Relaxed structures from a DFT study of cyclo[CCHCH(O)CHCHCH] adsorbed on Rh(211)

They can include metastable forms and reference structures, such as a clean host or a free molecule. Learned potentials proposed many of the starting structures, and made any amorphous part.

A slab (C6H5ORh72), relaxed in rev-vdW-DF2 with the first 36 atoms held:
84
Lattice="10.4379 0 0 -2.0876 10.227 0 0 0 25" pbc="T T F"
Rh 9.394 0.852 6
Rh 7.307 2.557 6
Rh 5.219 4.261 6
Rh 3.131 5.966 6
Rh 1.044 7.67 6
Rh -1.044 9.375 6
Rh 3.479 0 6.778
Rh 1.392 1.704 6.778
Rh -0.696 3.409 6.778
Rh 7.654 5.114 6.778
Rh 5.567 6.818 6.778
Rh 3.479 8.523 6.778
Rh 5.915 0.852 7.556
Rh 3.827 2.557 7.556
Rh 1.74 4.261 7.556
Rh -0.348 5.966 7.556
Rh 8.002 7.67 7.556
Rh 5.915 9.375 7.556
Rh 0 0 8.334
Rh 8.35 1.704 8.334
Rh 6.263 3.409 8.334
Rh 4.175 5.114 8.334
Rh 2.088 6.818 8.334
Rh 0 8.523 8.334
Rh 2.436 0.852 9.112
Rh 0.348 2.557 9.112
Rh 8.698 4.261 9.112
Rh 6.611 5.966 9.112
Rh 4.523 7.67 9.112
Rh 2.436 9.375 9.112
Rh 6.959 0 9.89
Rh 4.871 1.704 9.89
Rh 2.783 3.409 9.89
Rh 0.696 5.114 9.89
Rh -1.392 6.818 9.89
Rh 6.959 8.523 9.89
Rh 5.211 4.247 10.639
Rh 3.113 5.956 10.638
Rh 1.038 7.671 10.645
Rh -1.04 9.369 10.637
Rh 9.378 0.833 10.664
Rh 7.307 2.528 10.662
Rh 1.374 1.683 11.403
Rh 9.716 3.386 11.414
Rh 7.635 5.094 11.411
Rh 5.552 6.789 11.418
Rh 3.458 8.503 11.409
Rh 1.379 10.21 11.408
Rh 5.894 0.865 12.186
Rh 3.833 2.538 12.204
Rh 1.737 4.263 12.168
Rh -0.36 5.966 12.168
Rh 7.998 7.654 12.172
Rh 5.915 9.368 12.18
Rh 6.252 3.421 13.02
Rh 4.134 5.133 12.95
Rh 2.07 6.826 13.027
Rh -0.013 8.521 13.041
Rh -2.075 10.209 13.015
Rh 8.384 1.732 13.059
Rh 2.426 0.834 13.706
Rh 0.386 2.56 13.703
Rh 4.504 7.664 13.709
Rh 2.43 9.391 13.706
Rh 8.715 4.255 13.785
Rh 6.549 5.918 13.836
Rh 2.734 3.42 14.425
Rh 0.681 5.095 14.413
Rh 9.025 6.798 14.416
Rh 6.923 8.439 14.407
Rh 4.831 10.126 14.436
Rh 4.878 1.738 14.566
C 6.27 4.203 14.957
O 8.262 1.345 15.113
C 7.577 3.737 15.491
C 5.06 3.755 15.658
H 4.217 4.466 15.774
C 7.615 2.287 16
H 7.98 4.421 16.258
C 6.24 1.733 16.354
C 5.119 2.601 16.508
H 8.24 2.271 16.916
H 6.264 0.841 16.989
H 4.317 2.389 17.218

A slab (C6H5ORh72), relaxed in rev-vdW-DF2 with the first 36 atoms held:
84
Lattice="10.4379 0 0 -2.0876 10.227 0 0 0 25" pbc="T T F"
Rh 9.394 0.852 6
Rh 7.307 2.557 6
Rh 5.219 4.261 6
Rh 3.131 5.966 6
Rh 1.044 7.67 6
Rh -1.044 9.375 6
Rh 3.479 0 6.778
Rh 1.392 1.704 6.778
Rh -0.696 3.409 6.778
Rh 7.654 5.114 6.778
Rh 5.567 6.818 6.778
Rh 3.479 8.523 6.778
Rh 5.915 0.852 7.556
Rh 3.827 2.557 7.556
Rh 1.74 4.261 7.556
Rh -0.348 5.966 7.556
Rh 8.002 7.67 7.556
Rh 5.915 9.375 7.556
Rh 0 0 8.334
Rh 8.35 1.704 8.334
Rh 6.263 3.409 8.334
Rh 4.175 5.114 8.334
Rh 2.088 6.818 8.334
Rh 0 8.523 8.334
Rh 2.436 0.852 9.112
Rh 0.348 2.557 9.112
Rh 8.698 4.261 9.112
Rh 6.611 5.966 9.112
Rh 4.523 7.67 9.112
Rh 2.436 9.375 9.112
Rh 6.959 0 9.89
Rh 4.871 1.704 9.89
Rh 2.783 3.409 9.89
Rh 0.696 5.114 9.89
Rh -1.392 6.818 9.89
Rh 6.959 8.523 9.89
Rh 5.213 4.264 10.637
Rh 3.133 5.961 10.645
Rh 1.038 7.651 10.638
Rh -1.056 9.364 10.639
Rh 9.367 0.847 10.662
Rh 7.291 2.537 10.665
Rh 1.377 1.682 11.411
Rh 9.725 3.379 11.414
Rh 7.637 5.093 11.403
Rh 5.553 6.802 11.408
Rh 3.465 8.498 11.409
Rh 1.366 10.207 11.418
Rh 5.908 0.852 12.18
Rh 3.813 2.55 12.172
Rh 1.743 4.249 12.169
Rh -0.345 5.964 12.168
Rh 7.984 7.673 12.204
Rh 5.932 9.357 12.186
Rh 6.244 3.419 13.015
Rh 4.177 5.101 13.041
Rh 2.1 6.803 13.027
Rh 0.028 8.487 12.95
Rh -2.072 10.219 13.02
Rh 8.371 1.743 13.058
Rh 8.695 4.3 13.703
Rh 6.596 5.953 13.706
Rh 4.541 7.669 13.706
Rh 2.434 9.356 13.709
Rh 2.403 0.783 13.835
Rh 0.339 2.572 13.784
Rh 4.797 1.653 14.408
Rh 2.769 3.385 14.416
Rh 0.682 5.096 14.414
Rh -1.37 6.772 14.426
Rh 4.782 10.168 14.436
Rh 6.991 8.537 14.568
C 0.779 0.166 14.956
O 8.018 1.545 15.113
C 0.061 1.354 15.489
C -1.507 9.118 15.657
H -0.643 8.433 15.772
C 9.072 1.103 16
H 0.653 1.886 16.255
C 6.717 9.872 16.358
C 7.79 8.947 16.51
H 8.932 1.714 16.915
H 5.839 9.719 16.994
H 7.744 8.119 17.22

A slab (C6H5ORh72), relaxed in rev-vdW-DF2 with the first 36 atoms held:
84
Lattice="10.4379 0 0 -2.0876 10.227 0 0 0 25" pbc="T T F"
Rh 9.394 0.852 6
Rh 7.307 2.557 6
Rh 5.219 4.261 6
Rh 3.131 5.966 6
Rh 1.044 7.67 6
Rh -1.044 9.375 6
Rh 3.479 0 6.778
Rh 1.392 1.704 6.778
Rh -0.696 3.409 6.778
Rh 7.654 5.114 6.778
Rh 5.567 6.818 6.778
Rh 3.479 8.523 6.778
Rh 5.915 0.852 7.556
Rh 3.827 2.557 7.556
Rh 1.74 4.261 7.556
Rh -0.348 5.966 7.556
Rh 8.002 7.67 7.556
Rh 5.915 9.375 7.556
Rh 0 0 8.334
Rh 8.35 1.704 8.334
Rh 6.263 3.409 8.334
Rh 4.175 5.114 8.334
Rh 2.088 6.818 8.334
Rh 0 8.523 8.334
Rh 2.436 0.852 9.112
Rh 0.348 2.557 9.112
Rh 8.698 4.261 9.112
Rh 6.611 5.966 9.112
Rh 4.523 7.67 9.112
Rh 2.436 9.375 9.112
Rh 6.959 0 9.89
Rh 4.871 1.704 9.89
Rh 2.783 3.409 9.89
Rh 0.696 5.114 9.89
Rh -1.392 6.818 9.89
Rh 6.959 8.523 9.89
Rh 9.381 0.835 10.649
Rh 7.294 2.544 10.648
Rh 5.222 4.259 10.636
Rh 3.118 5.946 10.649
Rh 1.025 7.662 10.661
Rh -1.039 9.355 10.66
Rh 1.374 1.685 11.404
Rh 9.722 3.383 11.395
Rh 7.64 5.093 11.397
Rh 5.547 6.792 11.394
Rh 3.463 8.5 11.405
Rh 1.371 10.212 11.408
Rh 5.91 0.834 12.184
Rh 3.821 2.554 12.168
Rh 1.729 4.268 12.2
Rh -0.343 5.972 12.195
Rh 8.001 7.678 12.172
Rh 5.934 9.353 12.19
Rh 10.415 0.019 12.966
Rh 8.351 1.7 13.037
Rh 6.25 3.391 13.019
Rh 4.175 5.104 13.035
Rh 2.112 6.796 12.985
Rh 0.009 8.486 13.224
Rh 0.347 2.589 13.703
Rh 8.674 4.191 13.684
Rh 6.547 5.926 13.684
Rh 4.555 7.664 13.7
Rh 2.487 9.371 13.73
Rh 2.389 0.877 13.789
Rh 4.854 1.686 14.412
Rh 2.775 3.364 14.419
Rh 8.875 6.601 14.415
Rh 4.872 10.198 14.417
Rh 0.674 5.127 14.476
Rh 7.032 8.532 14.505
C -0.38 9.658 15.018
C 0.619 8.66 15.298
H 1.679 9.03 15.484
C -1.716 9.574 15.645
H 10.341 0.29 15.937
O 1.078 6.324 15.981
C -1.152 7.231 16.331
C 0.349 7.491 16.264
C 8.37 8.363 16.32
H 9.028 6.415 17.021
H 7.535 8.368 17.032
H 0.711 7.829 17.266

A slab (C6H5ORh72), relaxed in rev-vdW-DF2 with the first 36 atoms held:
84
Lattice="10.4379 0 0 -2.0876 10.227 0 0 0 25" pbc="T T F"
Rh 9.394 0.852 6
Rh 7.307 2.557 6
Rh 5.219 4.261 6
Rh 3.131 5.966 6
Rh 1.044 7.67 6
Rh -1.044 9.375 6
Rh 3.479 0 6.778
Rh 1.392 1.704 6.778
Rh -0.696 3.409 6.778
Rh 7.654 5.114 6.778
Rh 5.567 6.818 6.778
Rh 3.479 8.523 6.778
Rh 5.915 0.852 7.556
Rh 3.827 2.557 7.556
Rh 1.74 4.261 7.556
Rh -0.348 5.966 7.556
Rh 8.002 7.67 7.556
Rh 5.915 9.375 7.556
Rh 0 0 8.334
Rh 8.35 1.704 8.334
Rh 6.263 3.409 8.334
Rh 4.175 5.114 8.334
Rh 2.088 6.818 8.334
Rh 0 8.523 8.334
Rh 2.436 0.852 9.112
Rh 0.348 2.557 9.112
Rh 8.698 4.261 9.112
Rh 6.611 5.966 9.112
Rh 4.523 7.67 9.112
Rh 2.436 9.375 9.112
Rh 6.959 0 9.89
Rh 4.871 1.704 9.89
Rh 2.783 3.409 9.89
Rh 0.696 5.114 9.89
Rh -1.392 6.818 9.89
Rh 6.959 8.523 9.89
Rh 9.398 0.855 10.631
Rh 7.295 2.538 10.642
Rh -1.056 9.361 10.646
Rh 5.195 4.257 10.672
Rh 3.117 5.949 10.698
Rh 1.037 7.649 10.669
Rh 1.379 1.681 11.395
Rh 9.724 3.384 11.393
Rh 7.637 5.091 11.386
Rh 5.543 6.802 11.395
Rh 3.46 8.501 11.401
Rh 1.367 10.204 11.393
Rh 5.89 0.866 12.19
Rh 3.821 2.564 12.195
Rh 1.755 4.241 12.21
Rh -0.329 5.957 12.181
Rh 7.997 7.66 12.169
Rh 5.919 9.39 12.156
Rh 8.337 1.691 13.02
Rh 6.272 3.4 12.993
Rh 0.003 8.512 13.027
Rh 8.337 10.206 13.022
Rh 2.072 6.82 13.188
Rh 4.184 5.068 13.266
Rh 2.39 0.782 13.687
Rh 0.278 2.487 13.677
Rh 8.668 4.238 13.687
Rh 6.662 5.965 13.69
Rh 4.564 7.714 13.734
Rh 2.418 9.426 13.691
Rh 0.589 4.997 14.438
Rh 9.023 6.785 14.405
Rh 6.952 8.511 14.41
Rh 4.846 10.209 14.409
Rh 4.939 1.7 14.465
Rh 2.577 3.24 14.501
C 3.827 6.445 15.059
C 4.544 5.26 15.416
C 2.44 6.676 15.417
H 5.643 5.346 15.564
H 2.153 7.705 15.671
O 4.088 2.854 15.948
C 1.718 5.616 16.107
C 2.395 4.355 16.345
C 3.919 4.237 16.356
H 0.913 5.915 16.794
H 1.914 3.682 17.063
H 4.37 4.341 17.367

A slab (C6H5ORh72), relaxed in rev-vdW-DF2 with the first 36 atoms held:
84
Lattice="10.4379 0 0 -2.0876 10.227 0 0 0 25" pbc="T T F"
Rh 9.394 0.852 6
Rh 7.307 2.557 6
Rh 5.219 4.261 6
Rh 3.131 5.966 6
Rh 1.044 7.67 6
Rh -1.044 9.375 6
Rh 3.479 0 6.778
Rh 1.392 1.704 6.778
Rh -0.696 3.409 6.778
Rh 7.654 5.114 6.778
Rh 5.567 6.818 6.778
Rh 3.479 8.523 6.778
Rh 5.915 0.852 7.556
Rh 3.827 2.557 7.556
Rh 1.74 4.261 7.556
Rh -0.348 5.966 7.556
Rh 8.002 7.67 7.556
Rh 5.915 9.375 7.556
Rh 0 0 8.334
Rh 8.35 1.704 8.334
Rh 6.263 3.409 8.334
Rh 4.175 5.114 8.334
Rh 2.088 6.818 8.334
Rh 0 8.523 8.334
Rh 2.436 0.852 9.112
Rh 0.348 2.557 9.112
Rh 8.698 4.261 9.112
Rh 6.611 5.966 9.112
Rh 4.523 7.67 9.112
Rh 2.436 9.375 9.112
Rh 6.959 0 9.89
Rh 4.871 1.704 9.89
Rh 2.783 3.409 9.89
Rh 0.696 5.114 9.89
Rh -1.392 6.818 9.89
Rh 6.959 8.523 9.89
Rh 5.207 4.253 10.643
Rh 9.372 0.845 10.679
Rh 7.307 2.538 10.675
Rh 3.123 5.963 10.65
Rh 1.036 7.661 10.662
Rh -1.058 9.361 10.656
Rh 1.364 1.678 11.389
Rh 9.73 3.382 11.391
Rh 7.64 5.085 11.395
Rh 5.553 6.796 11.397
Rh 3.459 8.503 11.393
Rh 1.373 10.207 11.389
Rh 5.92 0.85 12.188
Rh 3.818 2.561 12.174
Rh 1.73 4.264 12.171
Rh -0.343 5.957 12.211
Rh 8.011 7.657 12.197
Rh 5.91 9.385 12.196
Rh 6.23 3.417 12.991
Rh 4.157 5.117 13.028
Rh 2.068 6.804 13.041
Rh -0.016 8.5 13.048
Rh 8.348 10.214 13.023
Rh 8.318 1.72 13.333
Rh 2.437 0.822 13.682
Rh 0.41 2.529 13.688
Rh 8.677 4.305 13.707
Rh 6.555 5.985 13.683
Rh 4.486 7.652 13.69
Rh 2.405 9.351 13.689
Rh 4.825 1.644 14.409
Rh 2.813 3.364 14.413
Rh 6.882 8.505 14.414
Rh 0.676 5.06 14.536
Rh 8.984 6.818 14.474
Rh 4.772 10.132 14.461
C 8.744 2.665 15.142
C -0.342 2.342 15.627
H 6.975 3.841 15.746
C 8.069 3.815 15.676
H -0.139 1.311 15.935
C 0.435 3.413 16.237
O 8.415 6.152 16.249
C -0.135 4.681 16.506
C 8.794 4.827 16.583
H 1.406 3.147 16.675
H 0.411 5.367 17.164
H 8.47 4.673 17.638
